Relaxed structures: Immm V3B4(110) on P42/mnm ZnSb2O6(100)

3 cells of V3B4(110) on 2 of ZnSb2O6(100), with [3-31] along [001]; the film is strained by +3.7% and +0.2% in the plane and −0.3% along its normal. The learned potential PET-MAD placed the film on the substrate, for up to three pairs of terminations. DFT then relaxed up to 6 Å on each side of the interface, with the rest of the substrate held and the rest of the film rigid, and the same atoms of each slab alone.

The interface (60 B, 96 O, 32 Sb, 45 V and 16 Zn atoms), relaxed in r2SCAN+rVV10:
249
Lattice="0 9.299 0 -9.3351 0 0 0 0 43.2" pbc="T T F"
O -6.393 2.947 6.722
O -1.725 2.947 6.722
O -6.387 6.352 6.723
O -1.719 6.352 6.723
O -6.223 0 6.884
O -1.555 0 6.884
Zn -6.763 4.65 7.561
Zn -2.095 4.65 7.561
Sb -6.948 1.566 7.871
Sb -2.281 1.566 7.871
Sb -6.947 7.731 7.871
Sb -2.28 7.731 7.871
O -8.048 0 8.586
O -3.381 0 8.586
O -8.093 3.003 8.665
O -3.426 3.003 8.665
O -8.093 6.295 8.663
O -3.425 6.295 8.663
O -5.669 1.577 9.335
O -1.002 1.577 9.335
O -5.625 4.65 9.289
O -0.957 4.65 9.289
O -5.67 7.724 9.336
O -1.003 7.724 9.336
Zn -9.304 0.002 10.223
Zn -4.637 0.002 10.223
Sb -4.685 3.098 10.17
Sb -0.017 3.098 10.17
Sb -4.685 6.203 10.169
Sb -0.017 6.203 10.169
O -8.449 4.651 11.041
O -3.781 4.651 11.041
O -8.39 1.612 11.092
O -3.723 1.612 11.092
O -8.39 7.689 11.092
O -3.722 7.689 11.092
O -6.107 0.001 11.647
O -1.44 0.001 11.647
O -6.064 3.051 11.604
O -1.397 3.051 11.604
O -6.064 6.248 11.605
O -1.396 6.248 11.605
Sb -7.001 1.559 12.522
Sb -2.334 1.559 12.522
Zn -7.001 4.65 12.522
Zn -2.334 4.65 12.522
Sb -7.001 7.74 12.522
Sb -2.334 7.74 12.522
O -7.886 0 13.406
O -3.218 0 13.406
O -7.931 3.04 13.452
O -3.264 3.04 13.452
O -7.931 6.259 13.452
O -3.264 6.259 13.452
O -5.598 1.609 13.926
O -0.93 1.609 13.926
O -5.598 7.689 13.926
O -0.93 7.689 13.926
O -5.552 4.65 13.971
O -0.885 4.65 13.971
Zn -4.668 0 14.856
Zn 0 0 14.856
Sb -4.668 3.091 14.856
Sb 0 3.091 14.856
Sb -4.668 6.208 14.856
Sb 0 6.208 14.856
O -8.45 4.65 15.74
O -3.783 4.65 15.74
O -8.405 1.609 15.786
O -3.737 1.609 15.786
O -8.405 7.689 15.786
O -3.737 7.689 15.786
O -6.117 0 16.305
O -1.449 0 16.305
O -6.071 3.04 16.259
O -1.404 3.04 16.259
O -6.071 6.259 16.259
O -1.404 6.259 16.259
Sb -7.001 1.559 17.189
Sb -2.334 1.559 17.189
Zn -7.001 4.65 17.189
Zn -2.334 4.65 17.189
Sb -7.001 7.74 17.189
Sb -2.334 7.74 17.189
O -7.886 0 18.074
O -3.218 0 18.074
O -7.931 3.04 18.119
O -3.264 3.04 18.119
O -7.931 6.259 18.119
O -3.264 6.259 18.119
O -5.598 1.609 18.593
O -0.93 1.609 18.593
O -5.552 4.65 18.639
O -0.885 4.65 18.639
O -5.598 7.689 18.593
O -0.93 7.689 18.593
Zn -4.668 0 19.523
Zn 0 0 19.523
Sb -4.668 3.091 19.523
Sb 0 3.091 19.523
Sb -4.668 6.208 19.523
Sb 0 6.208 19.523
O -8.374 1.614 20.429
O -3.743 1.603 20.442
O -8.442 4.65 20.405
O -3.777 4.65 20.42
O -8.389 7.682 20.43
O -3.741 7.674 20.465
O -1.394 2.995 20.949
O -1.437 9.274 20.941
O -5.993 3.043 21.005
O -6.028 6.248 20.991
O -1.383 6.288 20.971
O -6.114 9.288 20.955
Sb -6.982 1.54 21.831
Sb -2.355 1.498 21.845
Zn -2.321 4.644 21.82
Sb -7.022 7.734 21.837
Zn -6.989 4.656 21.869
Sb -2.341 7.769 21.884
O -7.889 3.032 22.739
O -7.933 9.293 22.679
O -3.243 9.287 22.744
O -3.268 2.984 22.816
O -7.942 6.252 22.791
O -3.259 6.309 22.867
O -0.859 4.624 23.173
O -0.96 1.473 23.272
O -5.719 1.51 23.413
O -5.742 7.84 23.358
O -0.952 7.764 23.384
O -5.486 4.713 23.473
Sb -0.042 3.029 24.073
Sb -4.675 2.995 24.203
Sb -0.026 6.217 24.224
Sb -4.703 6.412 24.234
Zn -9.257 9.264 24.229
Zn -6.189 9.267 24.863
O -7.906 1.165 25.141
O -7.87 7.713 25.17
O -2.777 5.022 25.95
O -2.239 2.456 25.993
O -9.024 4.238 26.404
O -2.833 7.421 26.372
B -2.598 6.124 26.848
V -7.824 1.008 26.921
V -7.448 7.614 26.891
B -5.778 9.219 27.032
B -3.194 2.464 27.072
B -8.857 3.047 27.134
B -6.241 5.651 27.128
V -4.696 7.237 27.075
V -1.177 1.375 27.202
V -1.565 4.04 27.184
V -4.286 4.537 27.177
B -0.167 8.794 27.176
B -6.243 4.133 27.965
B -0.011 7.254 27.981
B -3.123 1.038 28.107
B -7.402 2.883 28.067
B -1.228 6.048 28.083
B -4.367 9.175 28.059
V -5.267 2.017 28.174
V -8.41 5.086 28.161
V -2.167 8.25 28.157
V -3.163 5.707 29.139
B -7.935 7.166 29.139
B -1.707 0.964 29.233
B -7.354 1.521 29.163
V -0.037 2.572 29.211
V -2.758 2.992 29.198
B -4.826 4.069 29.186
B -1.126 4.637 29.186
V -5.891 6.111 29.192
B -4.246 7.735 29.151
V -6.281 8.792 29.157
V -8.987 9.184 29.21
V -3.765 0.489 30.221
B -5.937 1.422 30.213
B -4.712 2.65 30.223
V -6.878 3.585 30.225
B -9.038 4.534 30.228
B -7.812 5.767 30.224
V -0.639 6.693 30.205
B -2.825 7.636 30.218
B -1.583 8.846 30.25
B -5.845 0.008 31.275
V -7.861 1.088 31.301
V -1.254 1.486 31.311
B -3.294 2.563 31.297
B -8.956 3.115 31.293
V -1.649 4.194 31.283
V -4.373 4.577 31.295
B -6.405 5.665 31.292
B -2.733 6.21 31.277
V -4.751 7.288 31.281
V -7.486 7.678 31.297
B -0.172 8.761 31.3
B -3.199 1.143 32.332
V -5.366 2.082 32.324
B -7.536 3.023 32.331
B -6.31 4.242 32.332
V -8.477 5.181 32.324
B -1.313 6.122 32.331
B -0.087 7.342 32.332
V -2.254 8.281 32.324
B -4.425 9.222 32.331
B -1.782 1.053 33.39
B -7.444 1.611 33.39
V -0.139 2.682 33.405
V -2.858 3.075 33.406
B -4.894 4.153 33.39
B -1.221 4.71 33.39
V -3.25 5.781 33.405
V -5.97 6.174 33.406
B -8.006 7.253 33.39
B -4.333 7.81 33.39
V -6.362 8.881 33.405
V -9.081 9.274 33.406
V -3.865 0.587 34.387
B -6.021 1.502 34.437
B -4.784 2.735 34.437
V -6.977 3.686 34.387
B -9.132 4.602 34.437
B -7.895 5.835 34.437
V -0.753 6.786 34.387
B -2.909 7.701 34.437
B -1.672 8.934 34.437
V -7.959 1.227 35.454
V -1.397 1.569 35.454
V -1.735 4.326 35.454
V -4.508 4.668 35.454
V -4.847 7.426 35.454
V -7.62 7.768 35.454
B -5.966 0.101 35.632
B -3.378 2.684 35.634
B -9.078 3.201 35.632
B -6.489 5.783 35.634
B -2.854 6.301 35.632
B -0.266 8.883 35.634
V -5.508 2.227 36.378
V -8.62 5.326 36.378
V -2.397 8.426 36.378
B -4.466 0.017 36.499
B -3.295 1.189 36.501
B -7.578 3.117 36.499
B -6.406 4.288 36.501
B -1.354 6.217 36.499
B -0.183 7.388 36.501

The strained slab of Immm V3B4(110) alone (60 B and 45 V atoms), relaxed in r2SCAN+rVV10:
105
Lattice="0 9.299 0 -9.3351 0 0 0 0 22.4" pbc="T T F"
B -3.128 2.53 6.492
B -8.933 2.948 6.493
B -6.239 5.63 6.492
B -2.71 6.048 6.493
B -0.016 8.73 6.492
B -5.821 9.148 6.493
V -7.771 0.934 6.565
V -1.109 1.373 6.567
V -1.548 4.034 6.565
V -4.221 4.473 6.567
V -4.66 7.134 6.565
V -7.333 7.573 6.567
B -3.094 1.026 7.368
B -7.426 2.913 7.37
B -6.205 4.125 7.368
B -1.203 6.013 7.37
B -9.317 7.225 7.368
B -4.315 9.113 7.37
V -5.255 1.964 7.545
V -8.367 5.064 7.545
V -2.143 8.163 7.545
B -1.707 0.94 8.58
B -7.338 1.529 8.58
V -0.042 2.566 8.6
V -2.749 2.972 8.6
B -4.819 4.04 8.581
B -1.114 4.628 8.58
V -3.154 5.666 8.6
V -5.861 6.072 8.6
B -7.931 7.14 8.58
B -4.226 7.728 8.58
V -6.265 8.765 8.6
V -8.973 9.171 8.6
V -3.746 0.462 9.614
B -5.917 1.405 9.616
B -4.693 2.623 9.616
V -6.858 3.562 9.614
B -9.028 4.505 9.616
B -7.804 5.722 9.616
V -0.634 6.661 9.614
B -2.805 7.604 9.616
B -1.581 8.822 9.616
V -7.857 1.067 10.691
V -1.244 1.458 10.691
B -3.279 2.54 10.691
B -8.943 3.094 10.691
V -1.634 4.167 10.691
V -4.356 4.558 10.691
B -6.391 5.639 10.691
B -2.72 6.193 10.691
V -4.745 7.266 10.691
V -7.468 7.658 10.691
B -0.167 8.739 10.691
B -5.832 9.293 10.691
B -3.185 1.122 11.729
V -5.352 2.061 11.721
B -7.523 3.002 11.728
B -6.297 4.222 11.729
V -8.464 5.161 11.721
B -1.299 6.102 11.728
B -0.073 7.321 11.729
V -2.24 8.26 11.721
B -4.411 9.201 11.728
B -1.769 1.033 12.787
B -7.431 1.59 12.787
V -0.125 2.661 12.802
V -2.844 3.054 12.803
B -4.88 4.132 12.787
B -1.207 4.689 12.787
V -3.237 5.761 12.802
V -5.956 6.153 12.803
B -7.992 7.232 12.787
B -4.319 7.789 12.787
V -6.348 8.86 12.802
V -9.068 9.253 12.803
V -3.852 0.566 13.784
B -6.007 1.481 13.834
B -4.77 2.714 13.834
V -6.963 3.666 13.784
B -9.119 4.581 13.834
B -7.882 5.814 13.834
V -0.74 6.765 13.784
B -2.895 7.681 13.834
B -1.658 8.914 13.834
V -7.945 1.206 14.851
V -1.383 1.548 14.851
V -1.722 4.306 14.851
V -4.495 4.647 14.851
V -4.833 7.405 14.851
V -7.606 7.747 14.851
B -5.952 0.081 15.029
B -3.364 2.663 15.031
B -9.064 3.18 15.029
B -6.476 5.763 15.031
B -2.841 6.28 15.029
B -0.253 8.862 15.031
V -5.495 2.206 15.775
V -8.606 5.306 15.775
V -2.383 8.405 15.775
B -3.281 1.168 15.898
B -7.564 3.096 15.896
B -6.393 4.268 15.898
B -1.341 6.196 15.896
B -0.169 7.367 15.898
B -4.452 9.296 15.896

The interface (60 B, 96 O, 32 Sb, 45 V and 16 Zn atoms), relaxed in r2SCAN+rVV10:
249
Lattice="0 9.299 0 -9.3351 0 0 0 0 43.2" pbc="T T F"
O -6.393 2.947 6.821
O -1.725 2.947 6.821
O -6.387 6.352 6.822
O -1.719 6.352 6.822
O -6.223 0 6.983
O -1.555 0 6.983
Zn -6.763 4.65 7.66
Zn -2.095 4.65 7.66
Sb -6.948 1.566 7.97
Sb -2.281 1.566 7.97
Sb -6.947 7.731 7.97
Sb -2.28 7.731 7.97
O -8.048 0 8.685
O -3.381 0 8.685
O -8.093 3.003 8.764
O -3.426 3.003 8.764
O -8.093 6.295 8.762
O -3.425 6.295 8.762
O -5.669 1.577 9.435
O -1.002 1.577 9.435
O -5.625 4.65 9.388
O -0.957 4.65 9.388
O -5.67 7.724 9.435
O -1.003 7.724 9.435
Zn -9.304 0.002 10.323
Zn -4.637 0.002 10.323
Sb -4.685 3.098 10.269
Sb -0.017 3.098 10.269
Sb -4.685 6.203 10.268
Sb -0.017 6.203 10.268
O -8.449 4.651 11.141
O -3.781 4.651 11.141
O -8.39 1.612 11.191
O -3.723 1.612 11.191
O -8.39 7.689 11.191
O -3.722 7.689 11.191
O -6.107 0.001 11.747
O -1.44 0.001 11.747
O -6.064 3.051 11.703
O -1.397 3.051 11.703
O -6.064 6.248 11.704
O -1.396 6.248 11.704
Sb -7.001 1.559 12.621
Sb -2.334 1.559 12.621
Zn -7.001 4.65 12.621
Zn -2.334 4.65 12.621
Sb -7.001 7.74 12.621
Sb -2.334 7.74 12.621
O -7.886 0 13.506
O -3.218 0 13.506
O -7.931 3.04 13.551
O -3.264 3.04 13.551
O -7.931 6.259 13.551
O -3.264 6.259 13.551
O -5.598 1.609 14.025
O -0.93 1.609 14.025
O -5.598 7.689 14.025
O -0.93 7.689 14.025
O -5.552 4.65 14.07
O -0.885 4.65 14.07
Zn -4.668 0 14.955
Zn 0 0 14.955
Sb -4.668 3.091 14.955
Sb 0 3.091 14.955
Sb -4.668 6.208 14.955
Sb 0 6.208 14.955
O -8.45 4.65 15.839
O -3.783 4.65 15.839
O -8.405 1.609 15.885
O -3.737 1.609 15.885
O -8.405 7.689 15.885
O -3.737 7.689 15.885
O -6.117 0 16.404
O -1.449 0 16.404
O -6.071 3.04 16.359
O -1.404 3.04 16.359
O -6.071 6.259 16.359
O -1.404 6.259 16.359
Sb -7.001 1.559 17.289
Sb -2.334 1.559 17.289
Zn -7.001 4.65 17.289
Zn -2.334 4.65 17.289
Sb -7.001 7.74 17.289
Sb -2.334 7.74 17.289
O -7.886 0 18.173
O -3.218 0 18.173
O -7.931 3.04 18.219
O -3.264 3.04 18.219
O -7.931 6.259 18.219
O -3.264 6.259 18.219
O -5.598 1.609 18.692
O -0.93 1.609 18.692
O -5.552 4.65 18.738
O -0.885 4.65 18.738
O -5.598 7.689 18.692
O -0.93 7.689 18.692
Zn -4.668 0 19.622
Zn 0 0 19.622
Sb -4.668 3.091 19.622
Sb 0 3.091 19.622
Sb -4.668 6.208 19.622
Sb 0 6.208 19.622
O -8.45 4.644 20.528
O -3.783 4.641 20.521
O -3.742 7.704 20.541
O -8.417 1.613 20.574
O -3.76 1.608 20.575
O -8.391 7.679 20.558
O -1.424 3.033 21.03
O -1.406 6.263 21.012
O -6.078 0.01 21.102
O -1.445 0.001 21.098
O -6.058 3.03 21.073
O -6.021 6.255 21.077
Sb -6.975 7.735 21.946
Sb -2.346 7.726 21.927
Sb -7.014 1.552 21.967
Sb -2.36 1.567 21.951
Zn -7.009 4.631 21.988
Zn -2.319 4.644 21.96
O -7.909 9.264 22.785
O -3.221 9.283 22.849
O -7.855 6.273 22.932
O -3.296 6.265 22.85
O -7.917 2.971 23
O -3.291 2.989 23
O -0.855 4.641 23.316
O -1.05 1.577 23.411
O -5.522 4.633 23.42
O -0.933 7.644 23.357
O -5.664 1.553 23.476
O -5.639 7.798 23.497
Zn -0.134 9.221 24.01
Zn -4.623 0.009 24.226
Sb -4.763 3.076 24.334
Sb -0.021 6.106 24.274
Sb -4.616 6.304 24.364
Sb -9.328 2.919 24.451
O -8.588 1.113 25.171
O -2.946 7.458 25.293
O -4.039 0.773 25.862
O -7.231 4.023 26.241
O -1.967 4.965 26.25
O -8.139 8.043 26.247
V -2.357 6.958 26.838
B -7.481 2.806 26.937
B -3.197 4.657 26.884
B -0.053 7.792 26.882
V -8.394 0.683 27.001
B -4.412 5.853 27.04
B -6.287 1.653 27.07
V -5.351 3.721 27.102
B -1.201 9.018 27.08
V -4.254 1.19 27.522
B -6.304 0.204 27.936
B -8.921 2.744 27.948
B -3.214 3.225 27.918
V -1.192 4.37 27.984
V -7.77 4.756 28.041
B -5.778 5.846 27.983
B -0.083 6.376 27.953
V -7.428 7.475 28.007
B -2.58 8.916 28.028
V -1.528 1.622 28.086
V -4.646 7.816 28.063
B -4.602 3.142 29.031
B -1.495 6.269 29.029
B -7.704 0.081 29.061
B -8.935 1.327 29.063
V -6.796 2.255 29.121
B -5.859 4.399 29.085
V -3.688 5.311 29.102
B -2.728 7.495 29.064
V -0.518 8.441 29.126
V -3.041 0.118 30.114
B -1.011 1.211 30.14
B -4.698 1.753 30.097
V -2.673 2.835 30.105
V -9.276 3.227 30.133
B -7.257 4.313 30.136
B -1.591 4.864 30.109
V -8.91 5.955 30.122
V -6.161 6.321 30.132
B -4.132 7.402 30.131
B -7.799 7.97 30.125
V -5.774 9.041 30.095
V -8.281 0.726 31.184
B -6.109 1.666 31.177
B -7.347 2.883 31.186
V -5.185 3.817 31.181
B -3.007 4.762 31.171
B -4.233 5.984 31.181
V -2.069 6.923 31.177
B -9.229 7.87 31.188
B -1.122 9.087 31.184
B -6.212 0.253 32.228
V -4.179 1.331 32.226
V -1.457 1.719 32.227
B -8.762 2.794 32.228
B -3.1 3.353 32.228
V -1.067 4.431 32.226
V -7.68 4.818 32.227
B -5.651 5.893 32.228
B -9.324 6.452 32.228
V -7.291 7.53 32.226
V -4.568 7.918 32.227
B -2.539 8.993 32.228
B -7.627 0.169 33.29
B -8.848 1.383 33.29
V -6.686 2.322 33.29
B -4.515 3.268 33.29
B -5.737 4.483 33.29
V -3.574 5.422 33.29
B -1.403 6.368 33.29
B -2.625 7.583 33.29
V -0.463 8.521 33.29
V -2.981 0.225 34.309
B -0.929 1.257 34.333
B -4.643 1.857 34.333
V -2.567 2.913 34.309
V -9.204 3.324 34.309
B -7.153 4.357 34.333
B -1.531 4.957 34.333
V -8.791 6.013 34.309
V -6.092 6.424 34.309
B -4.041 7.457 34.333
B -7.754 8.056 34.333
V -5.679 9.112 34.309
V -8.177 0.836 35.347
V -5.065 3.936 35.347
V -1.954 7.035 35.347
B -6.032 1.761 35.526
B -7.252 2.973 35.528
B -2.92 4.861 35.526
B -4.14 6.073 35.528
B -9.144 7.961 35.526
B -1.028 9.173 35.528
V -4.046 1.408 36.33
V -1.383 1.857 36.33
V -0.934 4.508 36.33
V -7.606 4.956 36.33
V -7.158 7.608 36.33
V -4.494 8.056 36.33
B -6.087 0.268 36.413
B -8.749 2.922 36.412
B -2.975 3.368 36.413
B -5.637 6.021 36.412
B -9.199 6.467 36.413
B -2.526 9.121 36.412

The strained slab of Immm V3B4(110) alone (60 B and 45 V atoms), relaxed in r2SCAN+rVV10:
105
Lattice="0 9.299 0 -9.3351 0 0 0 0 22.4" pbc="T T F"
B -6.204 1.615 6.491
B -7.376 2.784 6.491
B -3.093 4.715 6.491
B -4.265 5.884 6.491
B -9.316 7.815 6.491
B -1.153 8.983 6.491
V -8.405 0.592 6.623
V -5.293 3.691 6.623
V -2.182 6.791 6.623
B -6.275 0.119 7.344
B -8.876 2.716 7.343
B -3.163 3.219 7.344
B -5.765 5.816 7.343
B -0.051 6.319 7.344
B -2.653 8.916 7.343
V -4.291 1.251 7.539
V -1.517 1.593 7.539
V -1.179 4.351 7.539
V -7.74 4.693 7.539
V -7.402 7.45 7.539
V -4.629 7.793 7.539
B -7.693 0.066 8.556
B -8.933 1.301 8.556
V -6.773 2.217 8.61
B -4.582 3.165 8.556
B -5.821 4.401 8.556
V -3.661 5.317 8.61
B -1.47 6.265 8.556
B -2.71 7.5 8.556
V -0.549 8.416 8.61
V -3.042 0.111 9.591
B -1.012 1.192 9.614
B -4.692 1.755 9.614
V -2.666 2.833 9.59
V -9.265 3.211 9.591
B -7.235 4.292 9.614
B -1.581 4.855 9.614
V -8.889 5.932 9.59
V -6.154 6.311 9.591
B -4.123 7.391 9.614
B -7.804 7.955 9.614
V -5.777 9.032 9.59
V -8.284 0.713 10.67
B -6.107 1.659 10.675
B -7.334 2.88 10.675
V -5.172 3.812 10.67
B -2.996 4.758 10.675
B -4.223 5.979 10.675
V -2.06 6.912 10.67
B -9.219 7.858 10.675
B -1.111 9.079 10.675
B -6.203 0.245 11.712
V -4.17 1.323 11.71
V -1.448 1.71 11.711
B -8.753 2.785 11.712
B -3.091 3.344 11.712
V -1.058 4.422 11.71
V -7.671 4.81 11.711
B -5.641 5.885 11.712
B -9.315 6.444 11.712
V -7.282 7.522 11.71
V -4.559 7.909 11.711
B -2.53 8.985 11.712
B -7.618 0.16 12.774
B -8.839 1.375 12.775
V -6.677 2.313 12.774
B -4.506 3.26 12.774
B -5.728 4.475 12.775
V -3.565 5.413 12.774
B -1.394 6.359 12.774
B -2.616 7.574 12.775
V -0.454 8.513 12.774
V -2.972 0.216 13.794
B -0.92 1.249 13.817
B -4.633 1.848 13.817
V -2.558 2.904 13.793
V -9.195 3.316 13.794
B -7.144 4.349 13.817
B -1.522 4.948 13.817
V -8.782 6.004 13.793
V -6.083 6.415 13.794
B -4.032 7.448 13.817
B -7.745 8.048 13.817
V -5.67 9.104 13.793
V -8.168 0.827 14.832
V -5.056 3.927 14.832
V -1.944 7.027 14.832
B -6.023 1.753 15.01
B -7.243 2.965 15.012
B -2.911 4.852 15.01
B -4.131 6.064 15.012
B -9.135 7.952 15.01
B -1.019 9.164 15.012
V -4.037 1.4 15.814
V -1.373 1.848 15.815
V -0.925 4.5 15.814
V -7.597 4.948 15.815
V -7.149 7.599 15.814
V -4.485 8.048 15.815
B -6.078 0.259 15.897
B -8.74 2.913 15.897
B -2.966 3.359 15.897
B -5.628 6.013 15.897
B -9.19 6.459 15.897
B -2.517 9.113 15.897
